Relaxed structures: amorphous Ge21In15Te64

A learned potential made each cell by melting and quenching, and DFT then relaxed it at 0 K.

A cell of the glass, with its volume free (Ge22In16Te67), relaxed in r2SCAN+rVV10:
105
Lattice="15.1784 0 0 0 15.1784 0 0 0 15.1784" pbc="T T T"
Te 10.398 7.271 0.03
Te 1.444 1.992 0.141
Te 5.562 0.264 0.226
Te 1.821 9.532 0.327
Te 9.267 11.14 0.282
Te 3.433 5.92 0.637
In 12.69 14.534 0.685
Ge 11.575 9.684 0.991
Ge 0.516 11.606 1.13
Te 5.294 11.5 1.483
In 14.809 8.037 1.822
Ge 8.408 1.421 1.918
Te 3.374 3.014 1.897
Te 10.679 3.043 1.962
Te 6.807 4.077 1.969
Te 10.281 14.255 2.123
Te 14.435 4.216 2.209
Te 6.882 8.073 2.154
Te 1.982 13.461 2.157
Ge 9.3 7.289 2.452
Ge 7.688 10.65 2.551
In 5.193 14.124 2.719
Ge 9.097 4.873 2.978
Te 13.989 10.694 2.954
Te 12.826 6.255 3.277
Te 14.157 14.791 3.372
Te 10.775 9.06 3.608
Te 1.605 7.056 3.652
Te 3.43 0.931 4.002
In 14.006 2.375 4.299
Te 7.449 13.621 4.302
Ge 11.709 14.712 4.337
Te 4.801 4.986 4.598
Te 8.016 1.147 4.71
Te 4.968 9.783 5.028
Te 0.559 11.505 5.2
In 2.182 9.25 5.332
Te 11.482 1.897 5.525
In 5.473 2.351 5.462
Te 9.347 4.493 5.516
Te 10.938 12.622 5.589
In 14.839 6.321 5.678
In 6.053 7.193 5.866
Te 8.837 7.154 6.096
Te 0.655 3.588 6.153
Te 13.12 8.564 6.854
Ge 1.207 0.108 7.036
Te 2.529 12.875 7.146
Te 8.48 10.498 7.423
In 5.757 11.168 7.399
Ge 12.914 12.141 7.416
Te 13.811 14.697 7.354
Ge 3.569 4.638 7.487
Te 5.47 13.98 7.591
Te 1.777 7.675 7.688
Te 12.259 4.915 8.087
Te 8.229 14.712 8.076
Te 4.732 2.388 8.162
Te 5.077 6.861 8.529
Ge 14.956 9.007 8.762
Ge 14.875 3.025 8.93
Ge 11.691 7.422 8.965
Ge 8.997 12.394 9.11
Te 8.224 3.672 9.307
Te 3.984 10.18 9.437
Te 1.632 0.882 9.637
Te 1.713 4.711 9.689
Te 7.592 7.52 9.732
Te 11.474 12.613 9.722
Te 11.266 1.062 9.796
Ge 10.814 3.633 9.858
Te 15.131 11.286 9.935
Ge 2.541 12.493 9.859
In 8.182 1.025 10.638
Te 14.039 7.276 10.551
Ge 4.982 13.557 10.704
In 6.265 9.687 11.071
Te 7.516 12.27 11.332
Te 5.055 4.79 11.425
Ge 7.621 5.28 11.441
Te 5.476 0.832 11.506
Te 0.267 14.521 11.571
Te 9.994 9.008 11.66
Te 14.045 3.767 11.857
Te 2.599 7.95 11.931
In 13.053 0.774 12.018
Te 11.278 4.852 12.134
Te 1.787 3.337 12.29
Ge 14.253 8.738 12.794
Ge 1.251 10.105 12.833
Te 12.148 10.346 13.005
Te 3.655 12.592 13.173
Te 11.031 13.941 13.19
Te 9.023 0.581 13.536
In 1.643 5.907 13.609
Te 6.1 8.866 13.793
In 5.422 5.995 13.876
Ge 8.764 8.999 13.981
In 10.548 2.955 14.221
Te 7.735 4.396 14.438
Te 14.244 12.573 14.374
Ge 6.09 12.885 14.422
Te 14.141 6.596 14.482
Te 13.247 1.831 14.661
In 2.828 14.693 14.881

A cell of the glass, with its volume free (Ge21In14Te63), relaxed in r2SCAN+rVV10:
98
Lattice="14.876 0 0 0 14.876 0 0 0 14.876" pbc="T T T"
In 12.453 12.7 0.16
Te 1.025 3.796 0.51
In 14.788 6.465 0.512
Te 4.583 0.689 0.721
Te 12.323 9.919 0.761
In 11.48 2.037 1.101
Te 9.183 3.669 1.169
Te 5.903 11.132 1.176
In 2.488 13.619 1.197
Te 5.583 4.038 1.256
Te 3.097 10.884 1.362
Te 9.22 7.568 1.526
Ge 9.709 10.25 1.534
Ge 3.208 4.473 2.2
Te 11.313 14.264 2.274
Te 3.124 7.083 2.398
Ge 6.606 7.075 2.425
Te 6.799 14.828 2.357
Te 13.212 3.198 2.923
Te 0.073 11.335 3.062
Te 13.923 6.67 3.165
Te 10.258 5.422 3.328
Te 1.432 0.146 3.473
In 7.133 2.858 3.553
Te 6.391 9.661 3.609
In 13.523 0.563 3.721
Te 10.694 11.014 4.048
Ge 1.416 6.287 4.248
Ge 3.708 9.703 4.351
Te 1.926 3.742 4.483
In 14.276 9.153 4.605
Te 7.717 5.621 4.702
Te 9.378 1.503 4.952
Ge 1.129 12.828 5.041
Te 3.791 12.353 5.065
Te 11.607 8.735 5.345
Te 5.242 1.791 5.583
Te 10.868 3.777 6.144
Te 4.749 5.982 6.079
Te 7.342 13.269 6.078
Te 1.195 7.806 6.338
In 8.966 11.009 6.321
Te 12.776 14.815 6.433
Te 14.843 3.842 7.029
Te 4.734 9.442 7.011
Te 2.21 0.371 7.053
Te 12.846 5.796 7.117
Te 7.725 8.617 7.168
Ge 5.197 3.744 7.294
In 7.855 1.174 7.377
Ge 12.592 2.419 7.71
Te 0.051 11.542 7.698
Ge 3.495 11.739 7.784
Ge 0.021 14.213 7.943
Te 9.957 7.116 8.083
Ge 5.979 12.591 8.243
Ge 3.89 7.233 8.343
Te 10.856 11.814 8.26
Te 7.528 3.856 8.417
Te 3.388 3.546 9.259
Te 5.846 0.127 9.386
In 11.266 9.299 9.357
Te 9.969 0.388 9.471
Ge 2.659 0.833 9.694
Te 13.797 8.103 9.789
Te 8.051 11.642 9.846
Te 14.617 0.849 10.131
Te 6.061 7.332 10.08
Ge 0.021 10.41 10.092
Te 11.02 4.562 10.557
In 8.862 6.701 10.809
Te 2.483 10.148 10.926
Te 2.822 12.924 10.904
Ge 5.496 2.922 10.952
Ge 8.011 14.151 11.022
Te 0.171 4.584 11.256
In 9.921 2.169 11.651
Ge 5.473 5.357 11.747
Te 13.291 11.615 11.749
Te 6.092 10.99 11.888
Te 10.014 9 12.023
In 0.339 13.635 11.991
Ge 12.783 4.331 12.521
Te 3.44 2.077 12.699
Te 3.435 6.462 12.925
Ge 2.076 4.251 13.032
Ge 13.076 8.741 13.056
Te 12.311 1.773 13.232
Te 7.565 5.85 13.339
Te 10.222 13.29 13.266
Te 7.81 2.236 13.504
Te 5.516 13.318 13.521
Ge 8.141 10.31 13.601
Te 0.775 8.635 13.982
Te 12.123 6.101 14.3
Te 6.435 8.254 14.354
In 7.983 14.432 14.578
Te 0.034 14.32 14.686

A cell of the glass, with its volume free (Ge21In16Te65), relaxed in r2SCAN+rVV10:
102
Lattice="15.0298 0 0 0 15.0298 0 0 0 15.0298" pbc="T T T"
Te 6.09 2.966 0.274
Te 8.787 14.278 0.333
Te 3.286 10.388 0.683
Te 7.389 10.442 0.691
In 10.306 10.594 0.844
Te 2.281 1.673 0.892
Ge 13.413 13.17 0.979
In 10.344 1.446 1.133
In 6.302 0.275 1.247
Te 11.408 7.967 1.235
Te 14.331 4.981 1.297
Te 7.088 6.686 1.326
In 14.64 2.185 1.518
In 3.538 4.093 1.605
Te 10.146 4.167 1.82
Te 0.693 13.356 2.188
Ge 7.39 4.117 2.312
Te 14.78 9.04 2.317
Te 11.605 12.344 2.632
Ge 2.116 9.858 2.89
Te 3.999 7.991 3.048
Ge 6.32 11.326 3.044
Te 4.816 13.53 2.977
Te 1.189 5.198 3.322
Ge 10.471 7.128 3.74
Te 10.119 0.723 4.024
Te 7.487 1.657 4.057
Te 4.943 4.02 4.12
Te 2.815 0.964 4.16
Te 13.924 1.599 4.232
Te 8.425 12.31 4.226
Te 12.647 5.706 4.732
Ge 5.181 9.702 4.73
Ge 1.068 2.932 4.758
In 13.853 10.006 4.766
Te 7.577 8.523 5.034
Te 2.461 11.382 4.991
In 11.327 3.16 5.052
Te 11.191 9.311 5.419
Ge 6.162 14.216 5.437
Te 14.546 12.587 5.612
Te 8.627 4.342 5.75
Ge 3.395 5.599 5.84
Ge 2.988 8.986 6.292
Te 11.961 13.371 6.348
Ge 8.389 10.809 6.493
Te 3.853 0.323 6.639
Te 0.149 8.192 6.661
Ge 6.679 2.899 7.087
Te 1.491 3.909 7.08
In 12.024 7.121 7.142
Te 8.891 14.399 7.316
Te 5.868 12.006 7.359
In 7.106 7.245 7.47
Te 12.148 2.817 7.736
Te 5.207 5.199 7.879
Te 9.498 5.779 8.029
Ge 1.54 12.889 8.1
Te 0.123 0.347 8.212
Te 2.982 10.089 8.761
In 10.141 1.338 8.878
Ge 0.467 9.489 8.937
In 12.049 12.423 8.957
Ge 7.199 13.549 9.075
Te 10.425 10.236 9.479
Te 6.686 9.039 9.561
Te 7.812 2.826 9.652
Te 3.143 2.914 9.847
Te 5.827 0.639 9.914
Te 12.693 6.819 9.914
Te 14.719 11.832 9.878
Ge 1.946 0.615 10.132
Te 3.492 13.589 10.202
Te 2.067 6.243 10.337
Ge 13.779 0.926 10.476
Te 13.528 3.549 10.539
Ge 14.993 7.856 10.698
Te 11.488 14.651 10.795
Ge 8.086 6.981 10.949
In 4.364 7.978 10.87
Te 8.374 12.729 11.363
Ge 11.444 9.299 11.857
Te 5.918 5.932 12.238
Te 0.507 0.265 12.269
Te 4.111 10.355 12.41
Te 3.742 2.642 12.547
Te 9.98 4.772 12.474
In 7.425 0.199 12.667
In 1.944 4.796 12.889
Te 8.913 8.664 12.88
Te 14.892 8.703 13.052
Te 9.585 2.142 13.165
Te 14.279 4.107 13.175
In 6.341 11.75 13.305
Te 11.129 11.673 13.37
Te 5.002 14.239 13.818
Te 13.965 11.683 13.909
Ge 5.376 7.629 14.331
In 9.429 6.383 14.772
Te 1.827 12.637 14.783
Te 12.84 0.616 15.006
Te 2.946 6.409 15.008

A cell of the glass, with its volume free (Ge21In14Te63), relaxed in r2SCAN+rVV10:
98
Lattice="14.8598 0 0 0 14.8598 0 0 0 14.8598" pbc="T T T"
Ge 13.087 11.838 0.01
Te 6.845 12.471 0.332
Ge 13.96 1.12 0.383
Ge 9.329 11.416 0.551
Te 14.842 5.398 0.679
In 0.819 9.105 0.732
Ge 1.382 1.924 0.849
Te 5.097 7.243 0.872
Te 6.322 1.82 1.098
Te 12.847 9.483 1.062
Te 2.931 10.933 1.443
Te 12.215 2.568 1.653
Te 8.96 5.379 1.67
Te 14.221 13.638 1.711
Ge 7.863 7.949 1.95
Te 9.588 0.647 2.396
Te 4.66 5.092 2.617
Te 1.475 6.957 2.608
Ge 3.933 8.78 2.861
Te 12.426 6.586 2.992
Ge 6.358 12.585 2.957
Te 10.09 11.47 3.148
In 11.75 13.87 3.095
Te 1.602 2.16 3.384
Te 4.505 14.301 3.388
Ge 8.461 13.541 3.749
Te 10.11 7.846 3.793
In 7.098 5.114 3.931
In 1.907 11.993 3.924
In 13.688 2.217 4.091
Te 6.071 10.236 4.056
In 14.34 8.132 4.376
Te 14.127 10.949 4.379
Te 7.31 2.687 5.324
Te 10.037 3.361 5.563
Te 12.796 14.684 5.572
Te 13.599 4.492 5.659
Te 7.902 7.128 5.788
Te 1.474 14.28 5.776
Te 3.556 10.848 6.058
In 4.276 13.675 6.144
Te 8.292 13.711 6.348
Te 3.324 2.803 6.616
In 10.392 0.814 6.748
Te 0.82 7.464 6.703
Te 10.091 11.035 6.741
Te 5.197 7.091 6.886
Te 11.82 8.735 6.933
Te 0.736 11.766 7.262
In 0.729 3.6 7.423
Ge 9.041 5.002 7.996
Ge 14.298 9.297 8.019
In 4.924 4.519 8.116
Ge 2.296 0.472 8.697
Te 5.048 14.477 8.661
Te 14.172 1.552 8.78
Te 7.261 3.001 8.89
Te 11.504 4.632 9.22
Te 6.653 10.522 9.198
Ge 10.447 11.881 9.248
Te 12.875 12.762 9.342
Ge 4.059 11.766 9.414
In 11.11 7.692 9.534
Te 10.554 0.9 9.577
Te 1.137 5.448 9.635
Ge 5.411 8.046 9.566
Te 2.835 9.08 9.576
Te 1.367 12.89 9.821
Te 8.708 13.75 9.898
Te 8.336 6.873 10.056
Te 13.87 8.134 10.42
Te 3.799 5.468 10.559
In 0.056 3.128 11.007
Te 2.653 1.842 11.145
Te 10.262 10.11 11.183
In 13.077 10.715 11.244
Ge 7.007 2.696 11.565
In 10.06 5.213 11.601
Ge 6.777 11.011 11.897
Ge 3.4 9.374 12.118
Te 4.099 11.977 12.225
Te 6.004 0.283 12.288
Ge 1.398 14.476 12.281
Te 13.661 0.595 12.729
Te 5.83 8.615 12.744
Te 5.791 4.665 12.896
Te 9.318 2.742 12.962
Te 13.068 3.935 13.058
Te 0.095 11.681 13.107
Te 1.649 7.815 13.258
Te 11.848 6.453 13.352
Ge 4.332 1.872 13.759
Te 10.885 12.994 13.978
Ge 7.921 0.135 14.492
Te 2.218 4.077 14.47
Te 9.109 8.95 14.594
Ge 7.558 3.875 14.758
Te 2.704 14.702 14.777

A cell of the glass, with its volume free (Ge21In16Te65), relaxed in r2SCAN+rVV10:
102
Lattice="15.1539 0 0 0 15.1539 0 0 0 15.1539" pbc="T T T"
Te 10.004 0.772 0.09
In 7.603 10.186 0.175
Te 2.603 8.817 0.611
Te 0.117 6.122 0.92
Te 10.424 9.787 0.923
Te 7.544 13.124 0.91
In 4.059 3.246 0.966
Te 3.45 13.212 1.51
Te 6.029 1.352 1.813
Te 4.752 5.807 1.912
Ge 7.216 4.868 2.034
In 12.119 11.867 2.031
Te 5.544 9.794 2.221
Te 14.688 10.641 2.208
Te 12.2 2.776 2.318
Te 9.401 14.658 2.493
In 14.877 3.827 2.6
Te 8.57 7.005 2.554
Ge 5.695 12.388 2.649
Te 14.757 14.917 2.718
Te 2.292 2.671 3.085
Te 12.312 7.09 3.22
Ge 7.875 2.842 3.436
In 1.836 13.752 3.856
Ge 14.154 8.836 3.961
In 6.848 8.38 4.35
Te 1.333 7.833 4.356
Te 11.62 1.255 4.593
In 3.894 4.727 4.558
Te 8.744 10.424 4.727
Te 11.706 12.298 4.754
Te 3.97 0.082 5.006
Ge 5.658 13.274 5.004
In 10.518 8.329 5.099
Ge 13.555 14.541 5.092
Te 14.821 3.662 5.443
Te 6.241 3.355 5.526
Te 10.152 4.158 5.547
Te 8.042 14.258 5.493
In 12.693 5.422 5.568
Te 1.256 11.704 5.691
Te 4.702 7.278 5.824
Te 12.865 9.887 6.117
Te 5.256 11.356 6.68
Te 9.481 6.424 7.032
In 0.926 7.202 7.061
Te 1.965 4.557 7.211
In 7.971 11.967 7.27
Te 0.179 0.587 7.4
In 6.633 5.818 7.369
Te 13.331 7.256 7.705
Ge 1.127 13.347 7.683
Te 10.85 14.759 7.661
Ge 6.826 0.44 8.062
Te 2.36 9.275 8.361
Te 12.848 3.66 8.526
Te 10.532 11.554 8.576
Te 8.53 2.409 8.987
In 12.869 0.876 9.072
Te 6.524 8.272 9.112
Te 4.241 1.16 9.155
Te 14.631 11.879 9.301
Ge 2.93 13.954 9.274
Te 6.145 4.004 9.565
Te 3.338 5.304 9.718
Te 9.771 9.065 9.65
Ge 4.054 7.81 9.771
Te 7.36 13.572 9.792
Ge 10.044 13.77 10.214
Te 0.648 2.393 10.596
Te 3.954 12.103 10.74
Te 9.979 5.534 10.807
Ge 1.282 15.04 10.845
Ge 12.088 4.018 10.942
Te 13.956 13.943 11.026
In 1.528 10.681 11.1
Ge 7.728 9.934 11.283
Ge 8.906 2.817 11.674
Te 11.457 1.627 11.847
In 4.559 1.552 11.984
Te 14.125 5.343 11.979
Te 1.036 8.027 12.024
Te 3.782 8.241 12.353
Te 12.493 9.166 12.544
Te 9.144 12.011 12.644
Te 7.069 0.564 12.751
In 10.595 7.117 13.137
Ge 1.261 2.387 13.157
Te 7.878 8.066 13.331
Te 2.452 15.12 13.269
Te 3.497 3.895 13.4
Te 5.546 11.575 13.71
Te 0.905 11.766 13.837
Ge 11.205 11.019 13.857
Ge 13.68 4.797 14.481
Te 7.518 4.461 14.55
Ge 0.094 9.189 14.734
Te 12.536 13.108 14.703
Ge 7.648 1.886 14.948
Te 11.136 4.968 14.929
Ge 3.238 11.149 14.911
Te 14.469 2.265 14.953

A cell of the glass, with its volume free (Ge21In14Te63), relaxed in r2SCAN+rVV10:
98
Lattice="14.8687 0 0 0 14.8687 0 0 0 14.8687" pbc="T T T"
In 9.544 2.985 0.002
Te 7.488 4.996 0.308
Te 13.537 10.28 0.446
Te 9.715 12.361 0.395
Ge 12.417 14.539 0.497
Te 14.123 1.676 0.57
Te 6.462 9.147 0.931
Te 3.567 1.44 1.217
Te 0.384 5.044 1.26
In 3.129 4.235 1.365
Ge 8.182 14.385 1.502
Ge 4.139 10.226 1.571
Te 10.489 1.045 1.932
Te 4.396 12.832 1.861
In 8.944 7.102 2.029
Te 1.293 12.781 2.317
In 0.957 0.922 2.647
Te 10.704 4.843 2.637
Te 13.176 12.793 2.604
Ge 7.937 11.189 2.811
Te 13.571 8.107 3.046
Te 6.941 2.418 3.052
Te 10.155 9.544 3.302
Ge 1.258 6.725 3.429
Te 2.925 9.192 3.574
Te 4.001 5.467 3.672
Te 0.052 4.056 3.967
In 12.722 5.81 4.416
Te 13.51 0.051 4.536
In 8.585 4.272 4.547
Te 7.35 6.787 4.537
Ge 0.031 9.986 4.539
Te 9.654 12.954 4.496
In 8.177 0.47 4.713
Ge 4.469 12.742 4.701
Te 2.769 0.853 4.839
In 4.626 2.974 4.802
Te 6.252 10.596 4.831
In 9.641 8.055 5.69
Te 12.641 10.882 6.157
Te 0.696 8.076 6.337
Te 5.862 14.742 6.372
Ge 7.893 12.068 6.504
Te 2.235 12.304 6.548
In 14.365 13.081 6.544
Te 9.324 2.424 6.667
Te 11.392 6.174 6.788
Te 5.756 4.019 7.145
Te 4.885 8.209 7.119
Ge 1.454 5.14 7.194
Te 13.204 2.958 7.502
Ge 3.894 5.8 7.774
In 2.461 9.74 7.773
Te 9.076 9.854 7.803
Ge 7.765 0.645 8.04
Te 2.431 2.754 8.275
Te 9.657 13.725 8.407
In 11.609 0.899 8.5
Te 13.436 9.661 8.62
Te 5.613 11.966 8.747
Ge 0.074 1.745 9.046
In 7.059 8.208 8.992
Te 8.503 5.799 9.325
Te 13.875 14.02 9.254
Te 0.152 6.077 9.416
Te 11.855 11.677 9.751
Te 2.6 14.378 10.024
Te 6.545 1.365 10.238
Te 4.413 5.788 10.333
Ge 5.15 14.032 10.312
Te 10.913 7.378 10.424
Te 2.188 9.91 10.564
Ge 3.444 3.349 10.704
Te 10.4 2.111 10.818
Ge 12.333 4.079 10.832
Ge 4.618 10.713 10.851
Ge 1.313 4.588 11.212
Te 8.418 12.085 11.505
Te 14.464 2.504 11.633
Te 13.398 8.526 11.686
Te 6.202 8.78 11.688
Te 7.699 5.439 12.207
Ge 2.62 14.226 12.624
Te 11.661 0.223 12.658
Ge 10.073 6.405 12.676
Te 12.522 10.99 12.68
Te 4.901 12.707 12.694
Te 0.256 13.099 12.826
Ge 9.386 13.859 13.133
Te 3.481 1.776 13.27
Te 1.509 6.276 13.257
Te 11.734 4.538 13.597
In 8.075 10.284 13.666
Te 7.639 0.807 13.919
Te 4.099 5.507 13.945
Te 2.824 10.012 14.183
Te 10.143 8.332 14.431
Ge 0.848 11.588 14.85
